Relaxed structures from a DFT study of these cases:
- an inhibitor layer of pyridine (bound by pyridine → pyridine*) on hydroxylated monoclinic ZrO2(-111), with 4.5 bridging OH per nm²
- a full inhibitor layer of pyridine (bound by pyridine → pyridine*) on hydroxylated monoclinic ZrO2(-111), with 4.5 bridging OH per nm²

They can include metastable forms and reference structures, such as a clean host or a free molecule. Learned potentials proposed many of the starting structures, and made any amorphous part.

A slab (C20H32N4O78Zr36), relaxed in r2SCAN+rVV10 with the first 45 atoms held:
170
Lattice="11.9703 0 0 -4.9808 11.1149 0 0 0 27.5" pbc="T T F"
H 0.136 2.003 6.001
H 6.455 5.707 6.001
H 0.808 9.414 6
H 7.439 2.711 6.131
H 1.79 6.416 6.131
H -3.862 10.115 6.135
O -0.314 2.757 6.399
O 6.005 6.461 6.4
O 0.357 10.167 6.4
O 7.946 3.331 6.665
O 2.297 7.037 6.664
O -3.355 10.739 6.665
O 10.665 0.424 7.316
O 5.014 4.129 7.315
O -0.636 7.834 7.316
O 4.149 0.677 7.63
O 8.146 0.699 7.563
Zr 9.684 2.355 7.648
O -1.501 4.382 7.631
O 2.496 4.404 7.561
Zr 4.033 6.059 7.648
O -3.155 8.109 7.562
O 4.819 8.087 7.63
Zr -1.617 9.764 7.647
Zr 3.741 2.632 8.046
Zr -1.91 6.337 8.046
Zr 4.411 10.042 8.046
Zr 6.226 0.108 8.101
Zr 0.575 3.813 8.1
Zr 6.894 7.518 8.101
O 1.751 2.014 8.175
O 8.07 5.719 8.178
O 2.42 9.424 8.178
Zr 0.501 0.4 8.405
Zr 6.821 4.106 8.405
Zr 1.17 7.811 8.405
O 5.89 2.14 8.743
O 0.24 5.845 8.743
O 6.559 9.55 8.743
O -0.659 2.231 9.026
O 5.661 5.936 9.027
O 0.01 9.641 9.027
O 8.57 3.07 9.241
O 2.919 6.775 9.241
O -2.731 10.48 9.241
O 3.801 3.021 9.983
O -1.868 6.702 9.994
O 4.468 10.41 10.005
O 6.688 0.176 10.324
O 1.019 3.9 10.303
O 7.357 7.601 10.33
O 0.246 0.311 10.549
O 6.573 4.016 10.538
O 0.916 7.73 10.541
Zr 5.552 2.037 10.873
Zr -0.107 5.739 10.863
Zr 6.215 9.448 10.885
O 4.251 0.476 11.052
Zr -0.264 2.337 11.148
O -1.408 4.163 11.08
Zr 6.064 6.03 11.11
O 4.917 7.879 11.056
Zr 0.401 9.743 11.155
Zr -2.678 10.965 11.239
Zr 8.623 3.513 11.275
Zr 2.96 7.251 11.265
O 9.746 1.71 11.415
O 4.101 5.461 11.402
O -1.573 9.148 11.374
Zr 8.447 0.131 11.615
Zr 2.799 3.887 11.573
Zr -2.847 7.562 11.615
O 1.802 1.899 11.848
O 8.121 5.537 11.899
O 2.464 9.267 11.913
O 7.297 1.963 12.101
O 1.64 5.693 12.078
O -3.994 9.399 12.131
O 4.583 3.009 12.445
O -1.093 6.663 12.456
O 5.235 10.304 12.521
O 6.124 6.495 13.126
O -0.236 2.733 13.175
O 0.436 10.133 13.172
O -2.365 11.092 13.37
O 8.903 3.583 13.489
O 3.238 7.324 13.451
O 8.119 0.024 13.739
O 2.497 3.781 13.687
O -3.241 7.419 13.74
Zr 1.516 1.779 13.981
Zr 7.84 5.423 14.024
Zr 2.142 9.16 14.055
Zr -3.54 9.511 14.292
O 0.241 0.208 14.399
Zr 7.666 1.992 14.363
Zr 2.038 5.736 14.38
O 5.635 1.465 14.458
Zr 4.542 3.296 14.468
O 0.046 5.151 14.536
Zr -1.117 6.953 14.476
O 6.578 3.875 14.556
Zr 5.062 7.284 14.596
O 0.943 7.569 14.595
O -1.483 8.966 14.635
Zr 5.224 10.722 14.55
Zr -0.705 10.973 14.712
Zr -1.276 3.557 14.76
O 6.507 8.9 14.814
O 9.754 1.64 15.002
O 4.154 5.446 14.981
O 3.267 1.762 15.11
O -2.407 5.379 15.132
O 3.96 9.076 15.13
O 0.588 2.712 15.682
O 6.741 6.403 15.741
O 1.081 10.17 15.742
H 1.122 3.453 16.039
H 7.204 7.218 15.973
O -2.599 10.498 16.043
H 1.643 10.904 16.07
H 1.912 0.141 16.409
O 7.433 1.511 16.387
O 1.944 5.171 16.384
H 6.532 1.722 16.652
H 2.845 5.135 16.721
H -0.132 1.167 16.832
H 6.337 4.638 16.875
N -1.223 7.306 16.929
H 0.601 8.257 16.935
N 4.756 3.32 16.991
N 5.517 10.717 16.997
H 8.905 6.411 17.088
N -1.508 3.706 17.217
H 3.168 2.057 17.276
H 8.743 2.545 17.321
H 0.219 4.854 17.334
H 4.166 9.214 17.345
C 11.375 0.467 17.522
C -0.297 8.075 17.511
C 5.684 4.107 17.557
C -2.367 7.076 17.586
C 3.901 2.668 17.791
C 4.881 9.876 17.821
C 9.455 3.137 17.895
C -0.593 4.409 17.902
C -2.644 7.633 18.825
C -0.487 8.653 18.758
C 11.666 0.504 18.878
C 5.789 4.263 18.931
H 0.408 1.232 19.247
C 3.942 2.77 19.173
H 0.291 9.28 19.176
C 5.108 9.856 19.189
C 9.326 3.259 19.273
C -0.652 4.564 19.279
H 6.559 4.908 19.334
H 8.375 7.434 19.302
C -1.686 8.441 19.422
C 6.033 10.739 19.73
H 3.227 2.22 19.773
H 8.495 2.769 19.766
C 4.905 3.582 19.756
H 0.114 5.148 19.776
H 4.561 9.159 19.812
C -1.698 3.983 19.982
H -1.873 8.898 20.387
H 4.962 3.685 20.834
H 6.231 10.749 20.796
H -1.77 4.09 21.059
